Relaxed structures from a DFT study of these cases:
- a 2-atom Cu cluster on Si(100)-(2×1), with one NH2 and one H on each dimer, and every NH2 on the same side of the row
- a single Cu adatom on Si(100)-(2×1), with one NH2 and one H on each dimer, and every NH2 on the same side of the row
- a 3-atom Cu cluster on Si(100)-(2×1), with one NH2 and one H on each dimer, and every NH2 on the same side of the row
- a 4-atom Cu cluster on Si(100)-(2×1), with one NH2 and one H on each dimer, and every NH2 on the same side of the row
- a 5-atom Cu cluster on Si(100)-(2×1), with one NH2 and one H on each dimer, and every NH2 on the same side of the row
- a 6-atom Cu cluster on Si(100)-(2×1), with one NH2 and one H on each dimer, and every NH2 on the same side of the row

They can include metastable forms and reference structures, such as a clean host or a free molecule. Learned potentials proposed many of the starting structures, and made any amorphous part.

A slab (Cu6H28N4Si56), relaxed in r2SCAN+rVV10 with the first 32 atoms held:
94
Lattice="10.8715 0 0 0 10.8715 0 0 0 29.7" pbc="T T F"
H 0.806 0.806 2.006
H 6.239 0.804 2
H 1.912 1.912 2.006
H 7.35 1.914 2
H 3.524 3.524 2.006
H 8.957 3.522 2
H 4.63 4.63 2.006
H 10.068 4.632 2
H 0.804 6.239 2
H 6.242 6.242 2.006
H 7.348 7.348 2.006
H 1.914 7.35 2
H 3.522 8.957 2
H 8.959 8.959 2.006
H 4.632 10.068 2
H 10.066 10.066 2.006
Si 0 0 2.928
Si 5.436 0 2.928
Si 2.718 2.718 2.928
Si 8.154 2.718 2.928
Si 0 5.436 2.928
Si 5.436 5.436 2.928
Si 2.718 8.154 2.928
Si 8.154 8.154 2.928
Si 4.077 1.359 4.287
Si 9.513 1.359 4.287
Si 1.359 4.077 4.287
Si 6.795 4.077 4.287
Si 4.077 6.795 4.287
Si 9.513 6.795 4.287
Si 1.359 9.513 4.287
Si 6.795 9.513 4.287
Si 8.138 0.013 5.629
Si 5.446 2.706 5.628
Si 10.847 2.74 5.636
Si 8.172 5.421 5.642
Si 5.42 8.175 5.641
Si 2.744 10.854 5.64
Si 2.698 5.455 5.655
Si 0.021 8.126 5.652
Si 1.36 1.365 6.913
Si 4.079 4.075 6.948
Si 6.799 6.802 6.934
Si 9.503 9.502 6.936
Si 6.789 1.36 7.017
Si 9.512 4.08 7.071
Si 1.353 6.785 7.098
Si 4.087 9.516 7.076
Si 0.03 10.85 8.218
Si 2.691 2.728 8.258
Si 5.441 5.451 8.259
Si 8.146 8.147 8.278
Si 5.472 0.023 8.442
Si 8.132 2.689 8.416
Si 10.865 5.401 8.493
Si 2.741 8.156 8.46
Si 9.653 1.259 9.728
Si 4.136 6.731 9.73
Si 9.448 6.833 9.744
Si 1.325 9.571 9.71
Si 3.942 1.449 9.775
Si 1.425 4.011 9.781
Si 6.684 4.144 9.8
Si 6.903 9.412 9.841
Cu 5.91 0.487 10.625
Cu 7.655 2.1 10.577
Si 10.46 8.586 10.923
Si 2.193 0.481 10.976
Si 0.522 2.185 10.97
Si 4.847 3.249 11.003
Si 3.179 5.011 11.014
Si 7.606 5.997 10.963
Si 5.89 7.652 10.991
Si 8.784 10.317 10.997
Cu 7.647 3.912 12.158
H 0.012 8.188 12.314
H 2.585 0.088 12.37
H 7.994 5.541 12.444
Cu 6.297 1.793 12.52
H 5.061 2.983 12.556
N 2.832 5.627 12.625
Cu 5.459 10.237 12.605
Cu 8.813 1.912 12.688
N 10.821 2.511 12.663
H 2.037 6.25 12.708
N 5.363 8.177 12.652
N 8.685 10.692 12.756
H 10.797 3.502 12.883
H 4.474 7.735 12.891
H 7.72 10.61 13.104
H 9.299 10.111 13.319
H 0.545 2.065 13.355
H 2.798 4.947 13.373
H 6.022 7.867 13.362

A slab (Cu6H28N4Si56), relaxed in r2SCAN+rVV10 with the first 32 atoms held:
94
Lattice="10.8715 0 0 0 10.8715 0 0 0 29.7" pbc="T T F"
H 0.806 0.806 2.006
H 6.239 0.804 2
H 1.912 1.912 2.006
H 7.35 1.914 2
H 3.524 3.524 2.006
H 8.957 3.522 2
H 4.63 4.63 2.006
H 10.068 4.632 2
H 0.804 6.239 2
H 6.242 6.242 2.006
H 7.348 7.348 2.006
H 1.914 7.35 2
H 3.522 8.957 2
H 8.959 8.959 2.006
H 4.632 10.068 2
H 10.066 10.066 2.006
Si 0 0 2.928
Si 5.436 0 2.928
Si 2.718 2.718 2.928
Si 8.154 2.718 2.928
Si 0 5.436 2.928
Si 5.436 5.436 2.928
Si 2.718 8.154 2.928
Si 8.154 8.154 2.928
Si 4.077 1.359 4.287
Si 9.513 1.359 4.287
Si 1.359 4.077 4.287
Si 6.795 4.077 4.287
Si 4.077 6.795 4.287
Si 9.513 6.795 4.287
Si 1.359 9.513 4.287
Si 6.795 9.513 4.287
Si 8.146 0.016 5.65
Si 5.458 2.709 5.641
Si 10.863 2.729 5.637
Si 2.707 5.445 5.636
Si 8.159 5.429 5.638
Si 0.009 8.148 5.639
Si 2.729 10.848 5.64
Si 5.421 8.162 5.65
Si 1.347 1.339 6.941
Si 4.095 4.091 6.943
Si 9.499 4.07 7.028
Si 1.37 6.81 7.03
Si 6.781 6.779 6.964
Si 9.527 9.525 6.963
Si 6.806 1.37 7.057
Si 4.065 9.501 7.058
Si 2.777 2.658 8.217
Si -0.001 0.012 8.322
Si 5.417 5.444 8.327
Si 8.143 8.164 8.261
Si 0.009 5.428 8.376
Si 5.45 10.858 8.414
Si 8.18 2.741 8.455
Si 2.699 8.125 8.461
Si 4.064 1.374 9.708
Si 6.847 9.48 9.704
Si 1.561 3.873 9.779
Si 6.767 4.164 9.822
Si 1.27 9.532 9.825
Si 9.606 1.344 9.852
Si 4.101 6.718 9.871
Si 9.351 6.968 9.897
Cu 9.037 3.549 10.575
Cu 0.039 5.388 10.586
Cu 1.883 7.263 10.577
Si 2.349 0.394 10.976
Si 0.664 2.1 11.037
Si 5.033 3.092 10.981
Si 3.329 4.779 11.032
Si 7.48 6.07 11.031
Si 5.839 7.821 11.032
Si 10.227 8.845 11.042
Si 8.5 10.521 11.034
Cu 9.315 5.215 12.291
Cu 0.203 6.98 12.287
H 2.805 10.859 12.35
H 5.442 2.642 12.355
N 8.008 0.201 12.607
H 7.66 1.151 12.644
H 7.793 5.822 12.59
N 5.535 8.439 12.642
H 10.492 8.513 12.59
Cu 0.783 4.614 12.706
H 4.79 9.122 12.711
N 0.449 2.55 12.78
N 2.857 4.978 12.772
H 10.354 2.423 13.071
H 2.911 5.952 13.059
H 7.375 10.456 13.103
H 1.031 1.975 13.383
H 3.442 4.425 13.392
H 5.416 7.755 13.377

A slab (Cu6H28N4Si56, net moment 1 μB), relaxed in r2SCAN+rVV10 with the first 32 atoms held:
94
Lattice="10.8715 0 0 0 10.8715 0 0 0 29.7" pbc="T T F"
H 0.806 0.806 2.006
H 6.239 0.804 2
H 1.912 1.912 2.006
H 7.35 1.914 2
H 3.524 3.524 2.006
H 8.957 3.522 2
H 4.63 4.63 2.006
H 10.068 4.632 2
H 0.804 6.239 2
H 6.242 6.242 2.006
H 7.348 7.348 2.006
H 1.914 7.35 2
H 3.522 8.957 2
H 8.959 8.959 2.006
H 4.632 10.068 2
H 10.066 10.066 2.006
Si 0 0 2.928
Si 5.436 0 2.928
Si 2.718 2.718 2.928
Si 8.154 2.718 2.928
Si 0 5.436 2.928
Si 5.436 5.436 2.928
Si 2.718 8.154 2.928
Si 8.154 8.154 2.928
Si 4.077 1.359 4.287
Si 9.513 1.359 4.287
Si 1.359 4.077 4.287
Si 6.795 4.077 4.287
Si 4.077 6.795 4.287
Si 9.513 6.795 4.287
Si 1.359 9.513 4.287
Si 6.795 9.513 4.287
Si 8.142 0.016 5.648
Si 5.459 2.706 5.648
Si 10.865 2.724 5.63
Si 8.16 5.425 5.63
Si 2.696 5.452 5.64
Si 0.017 8.136 5.644
Si 5.408 8.184 5.639
Si 2.738 10.848 5.642
Si 1.362 1.344 6.937
Si 4.071 4.077 6.933
Si 6.782 6.807 6.922
Si 9.511 9.507 6.945
Si 9.515 4.073 7.011
Si 6.802 1.359 7.079
Si 1.343 6.779 7.065
Si 4.071 9.518 7.082
Si 2.725 2.709 8.234
Si 5.393 5.483 8.231
Si 8.131 8.155 8.244
Si 0.012 10.849 8.255
Si 8.19 2.74 8.431
Si 10.826 5.407 8.43
Si 5.45 0.009 8.466
Si 2.713 8.13 8.451
Si 4.02 1.417 9.72
Si 1.35 3.966 9.678
Si 6.726 4.24 9.684
Si 9.33 6.75 9.694
Si 6.831 9.422 9.716
Si 1.299 9.53 9.727
Si 9.607 1.213 9.803
Si 4.139 6.761 9.751
Cu 8.862 3.252 10.634
Si 4.82 3.31 10.83
Si 3.1 4.958 10.835
Si 10.329 8.596 10.848
Si 2.274 0.423 10.903
Si 8.637 10.285 10.928
Si 0.591 2.147 10.957
Si 5.917 7.696 11.002
Si 7.58 5.96 11.179
Cu 6.794 3.794 12.002
Cu 9.85 6.538 11.994
H 2.677 0.049 12.306
H 10.618 8.093 12.328
H 5.309 3.09 12.365
Cu 8.194 1.939 12.536
Cu 0.48 4.604 12.465
N 2.431 5.339 12.487
N 5.551 8.351 12.596
N 8.191 10.798 12.623
N 0.541 2.547 12.718
Cu 8.901 4.479 12.657
H 2.413 6.339 12.668
H 4.743 8.959 12.659
H 7.305 10.368 12.895
H 1.285 2.096 13.244
H 10.518 2.348 13.167
H 2.973 4.922 13.239
H 10.181 5.452 13.283
H 8.876 10.469 13.299
H 5.527 7.682 13.355

A slab (Cu6H28N4Si56), relaxed in PBEsol with the first 32 atoms held:
94
Lattice="10.8715 0 0 0 10.8715 0 0 0 29.7" pbc="T T F"
H 0.806 0.806 2.006
H 6.239 0.804 2
H 1.912 1.912 2.006
H 7.35 1.914 2
H 3.524 3.524 2.006
H 8.957 3.522 2
H 4.63 4.63 2.006
H 10.068 4.632 2
H 0.804 6.239 2
H 6.242 6.242 2.006
H 7.348 7.348 2.006
H 1.914 7.35 2
H 3.522 8.957 2
H 8.959 8.959 2.006
H 4.632 10.068 2
H 10.066 10.066 2.006
Si 0 0 2.928
Si 5.436 0 2.928
Si 2.718 2.718 2.928
Si 8.154 2.718 2.928
Si 0 5.436 2.928
Si 5.436 5.436 2.928
Si 2.718 8.154 2.928
Si 8.154 8.154 2.928
Si 4.077 1.359 4.287
Si 9.513 1.359 4.287
Si 1.359 4.077 4.287
Si 6.795 4.077 4.287
Si 4.077 6.795 4.287
Si 9.513 6.795 4.287
Si 1.359 9.513 4.287
Si 6.795 9.513 4.287
Si 8.135 0.017 5.639
Si 0.003 2.722 5.623
Si 5.454 2.702 5.65
Si 8.165 5.423 5.622
Si 2.69 5.461 5.644
Si 5.409 8.178 5.635
Si 2.742 10.841 5.636
Si 0.014 8.147 5.654
Si 1.364 1.337 6.923
Si 4.057 4.078 6.937
Si 6.789 6.802 6.91
Si 9.525 4.073 6.997
Si 9.524 9.543 6.952
Si 6.797 1.348 7.063
Si 1.359 6.803 7.082
Si 4.06 9.491 7.075
Si 5.394 5.482 8.231
Si 8.151 8.155 8.233
Si 10.859 0.052 8.295
Si 2.742 2.658 8.262
Si 8.212 2.708 8.392
Si 0.004 5.396 8.428
Si 5.439 10.84 8.446
Si 2.688 8.145 8.53
Si 6.767 4.135 9.564
Si 4.035 1.362 9.737
Si 1.436 3.963 9.686
Si 9.452 6.82 9.679
Si 6.86 9.436 9.714
Si 9.618 1.415 9.795
Si 4.159 6.756 9.793
Si 1.306 9.628 9.757
Cu 1.594 6.561 10.236
Si 5.015 3.183 10.84
Si 3.297 4.865 10.905
Si 7.643 5.902 10.871
Si 10.336 8.716 10.87
Si 8.641 10.43 10.894
Si 2.196 0.567 10.961
Si 5.989 7.658 10.997
Si 0.471 2.307 11.222
Cu 7.229 3.357 11.768
Cu 10.533 6.583 11.791
Cu 9.402 4.384 11.94
Cu 0.931 4.633 11.887
Cu 9.066 1.932 12.213
H 2.647 0.092 12.334
H 5.672 2.86 12.286
H 7.948 5.263 12.336
H 10.533 8.213 12.382
N 8.241 0.066 12.581
N 2.833 4.914 12.659
N 5.743 8.125 12.668
H 7.239 0.09 12.781
H 4.961 8.752 12.863
N 0.131 1.912 12.977
H 2.842 5.83 13.111
H 3.322 4.229 13.243
H 0.619 1.089 13.349
H 8.688 10.369 13.305
H 5.766 7.376 13.36
H 0.212 2.708 13.617

A slab (Cu6H28N4Si56), relaxed in rev-vdW-DF2 with the first 32 atoms held:
94
Lattice="10.8715 0 0 0 10.8715 0 0 0 29.7" pbc="T T F"
H 0.806 0.806 2.006
H 6.239 0.804 2
H 1.912 1.912 2.006
H 7.35 1.914 2
H 3.524 3.524 2.006
H 8.957 3.522 2
H 4.63 4.63 2.006
H 10.068 4.632 2
H 0.804 6.239 2
H 6.242 6.242 2.006
H 7.348 7.348 2.006
H 1.914 7.35 2
H 3.522 8.957 2
H 8.959 8.959 2.006
H 4.632 10.068 2
H 10.066 10.066 2.006
Si 0 0 2.928
Si 5.436 0 2.928
Si 2.718 2.718 2.928
Si 8.154 2.718 2.928
Si 0 5.436 2.928
Si 5.436 5.436 2.928
Si 2.718 8.154 2.928
Si 8.154 8.154 2.928
Si 4.077 1.359 4.287
Si 9.513 1.359 4.287
Si 1.359 4.077 4.287
Si 6.795 4.077 4.287
Si 4.077 6.795 4.287
Si 9.513 6.795 4.287
Si 1.359 9.513 4.287
Si 6.795 9.513 4.287
Si 10.864 2.731 5.648
Si 8.171 5.42 5.643
Si 5.416 8.17 5.648
Si 2.734 10.85 5.647
Si 8.14 0.018 5.654
Si 5.454 2.704 5.663
Si 2.692 5.455 5.655
Si 0.014 8.141 5.663
Si 6.791 6.791 6.942
Si 1.349 1.336 6.953
Si 4.054 4.071 6.963
Si 9.52 9.53 6.972
Si 6.814 1.367 7.088
Si 9.525 4.085 7.059
Si 1.345 6.783 7.097
Si 4.062 9.498 7.076
Si 10.856 0.027 8.331
Si 2.722 2.663 8.294
Si 5.405 5.457 8.272
Si 8.157 8.146 8.274
Si 5.445 10.849 8.447
Si 8.206 2.728 8.474
Si 0 5.409 8.506
Si 2.698 8.129 8.509
Si 4.039 1.357 9.746
Si 6.752 4.141 9.696
Si 6.848 9.453 9.735
Si 1.45 3.982 9.765
Si 4.154 6.756 9.817
Si 9.439 6.83 9.782
Si 1.3 9.565 9.801
Si 9.616 1.39 9.857
Cu 1.806 6.989 10.705
Si 4.948 3.174 10.917
Si 2.261 0.47 10.996
Si 3.258 4.919 11.002
Si 7.599 5.959 10.966
Si 5.935 7.713 11.036
Si 10.311 8.731 10.963
Si 8.606 10.429 10.959
Si 0.548 2.203 11.234
Cu 7.188 3.23 11.893
Cu 0.905 4.602 11.986
Cu 10.591 6.606 11.977
Cu 9.339 4.415 12.115
H 2.72 0.023 12.372
Cu 9.08 1.936 12.399
H 5.538 2.792 12.352
H 7.978 5.581 12.447
H 10.463 8.313 12.491
N 8.232 0.01 12.671
N 5.642 8.22 12.696
N 2.879 4.889 12.778
H 4.849 8.85 12.839
H 7.233 0.053 12.887
N 0.199 1.884 13.014
H 3.417 4.215 13.332
H 2.819 5.787 13.262
H 0.662 1.052 13.4
H 5.613 7.483 13.401
H 8.666 10.264 13.364
H 0.327 2.68 13.644

A slab (Cu6H28N4Si56), relaxed in PBEsol with the first 32 atoms held:
94
Lattice="10.8715 0 0 0 10.8715 0 0 0 29.7" pbc="T T F"
H 0.806 0.806 2.006
H 6.239 0.804 2
H 1.912 1.912 2.006
H 7.35 1.914 2
H 3.524 3.524 2.006
H 8.957 3.522 2
H 4.63 4.63 2.006
H 10.068 4.632 2
H 0.804 6.239 2
H 6.242 6.242 2.006
H 7.348 7.348 2.006
H 1.914 7.35 2
H 3.522 8.957 2
H 8.959 8.959 2.006
H 4.632 10.068 2
H 10.066 10.066 2.006
Si 0 0 2.928
Si 5.436 0 2.928
Si 2.718 2.718 2.928
Si 8.154 2.718 2.928
Si 0 5.436 2.928
Si 5.436 5.436 2.928
Si 2.718 8.154 2.928
Si 8.154 8.154 2.928
Si 4.077 1.359 4.287
Si 9.513 1.359 4.287
Si 1.359 4.077 4.287
Si 6.795 4.077 4.287
Si 4.077 6.795 4.287
Si 9.513 6.795 4.287
Si 1.359 9.513 4.287
Si 6.795 9.513 4.287
Si 8.141 0.009 5.623
Si 5.442 2.708 5.62
Si 10.847 2.742 5.635
Si 8.174 5.42 5.638
Si 0.023 8.124 5.65
Si 5.418 8.175 5.638
Si 2.743 10.857 5.637
Si 2.696 5.458 5.653
Si 1.362 1.371 6.912
Si 4.079 4.077 6.942
Si 6.801 6.801 6.925
Si 9.504 9.499 6.933
Si 6.787 1.357 6.995
Si 9.521 4.091 7.068
Si 1.353 6.786 7.096
Si 4.078 9.513 7.067
Si 5.447 5.447 8.247
Si 0.036 10.847 8.206
Si 2.69 2.739 8.257
Si 8.146 8.141 8.268
Si 5.469 0.021 8.414
Si 8.136 2.686 8.377
Si 0.002 5.409 8.498
Si 2.735 8.157 8.455
Si 9.672 1.285 9.697
Si 4.141 6.728 9.705
Si 9.448 6.842 9.742
Si 1.321 9.578 9.707
Si 3.941 1.45 9.764
Si 1.439 4.025 9.788
Si 6.695 4.13 9.77
Si 6.89 9.401 9.816
Cu 7.653 2.067 10.525
Cu 5.892 0.471 10.596
Si 7.605 5.983 10.935
Si 10.424 8.63 10.898
Si 2.193 0.487 10.965
Si 0.533 2.193 10.956
Si 4.862 3.247 10.988
Si 3.206 5.02 11.005
Si 5.895 7.636 10.967
Si 8.747 10.362 10.96
Cu 7.647 3.885 12.094
H 10.827 8.252 12.313
H 2.608 0.089 12.365
H 7.986 5.494 12.432
Cu 6.308 1.772 12.482
Cu 8.855 1.874 12.609
N 10.8 2.519 12.648
H 5.096 2.968 12.557
N 2.873 5.681 12.612
N 5.357 8.156 12.638
Cu 5.48 10.173 12.551
H 2.042 6.273 12.684
N 8.651 10.706 12.735
H 10.769 3.521 12.859
H 4.46 7.69 12.859
H 7.661 10.622 13.061
H 6.02 7.829 13.35
H 9.263 10.099 13.289
H 0.528 2.078 13.353
H 2.876 5.013 13.385

A slab (Cu6H28N4Si56), relaxed in rev-vdW-DF2 with the first 32 atoms held:
94
Lattice="10.8715 0 0 0 10.8715 0 0 0 29.7" pbc="T T F"
H 0.806 0.806 2.006
H 6.239 0.804 2
H 1.912 1.912 2.006
H 7.35 1.914 2
H 3.524 3.524 2.006
H 8.957 3.522 2
H 4.63 4.63 2.006
H 10.068 4.632 2
H 0.804 6.239 2
H 6.242 6.242 2.006
H 7.348 7.348 2.006
H 1.914 7.35 2
H 3.522 8.957 2
H 8.959 8.959 2.006
H 4.632 10.068 2
H 10.066 10.066 2.006
Si 0 0 2.928
Si 5.436 0 2.928
Si 2.718 2.718 2.928
Si 8.154 2.718 2.928
Si 0 5.436 2.928
Si 5.436 5.436 2.928
Si 2.718 8.154 2.928
Si 8.154 8.154 2.928
Si 4.077 1.359 4.287
Si 9.513 1.359 4.287
Si 1.359 4.077 4.287
Si 6.795 4.077 4.287
Si 4.077 6.795 4.287
Si 9.513 6.795 4.287
Si 1.359 9.513 4.287
Si 6.795 9.513 4.287
Si 8.137 0.016 5.645
Si 5.45 2.702 5.643
Si 10.848 2.738 5.645
Si 8.173 5.418 5.651
Si 2.699 5.455 5.662
Si 0.021 8.127 5.66
Si 5.422 8.176 5.65
Si 2.746 10.856 5.65
Si 1.362 1.367 6.933
Si 6.803 6.801 6.948
Si 4.08 4.076 6.963
Si 9.507 9.504 6.955
Si 6.796 1.363 7.056
Si 9.509 4.073 7.088
Si 1.357 6.785 7.11
Si 4.099 9.527 7.091
Si 0.036 10.849 8.248
Si 2.691 2.736 8.286
Si 5.446 5.448 8.281
Si 8.155 8.141 8.302
Si 5.48 0.026 8.49
Si 8.138 2.693 8.469
Si 10.866 5.396 8.506
Si 2.75 8.162 8.468
Si 4.143 6.745 9.746
Si 1.343 9.569 9.737
Si 9.66 1.254 9.777
Si 3.956 1.47 9.814
Si 1.421 4.022 9.816
Si 6.675 4.143 9.845
Si 9.457 6.82 9.772
Si 6.922 9.409 9.877
Cu 5.911 0.476 10.722
Cu 7.664 2.112 10.677
Si 2.215 0.474 11.015
Si 0.541 2.183 11.013
Si 7.617 5.982 11.006
Si 5.899 7.648 11.031
Si 10.489 8.562 10.959
Si 8.813 10.293 11.045
Si 4.815 3.295 11.055
Si 3.155 5.059 11.051
Cu 7.712 3.904 12.332
H 2.602 0.074 12.418
H 0.055 8.151 12.353
H 8.01 5.572 12.504
H 5.051 2.991 12.591
Cu 6.329 1.767 12.663
N 0.005 2.506 12.732
N 2.811 5.737 12.652
H 2.018 6.381 12.713
N 5.364 8.149 12.71
Cu 5.447 10.232 12.748
Cu 8.865 1.873 12.816
N 8.708 10.651 12.822
H 4.471 7.685 12.94
H 10.852 3.506 12.957
H 7.734 10.555 13.172
H 0.628 2.057 13.412
H 2.77 5.083 13.435
H 6.033 7.826 13.42
H 9.33 10.059 13.382
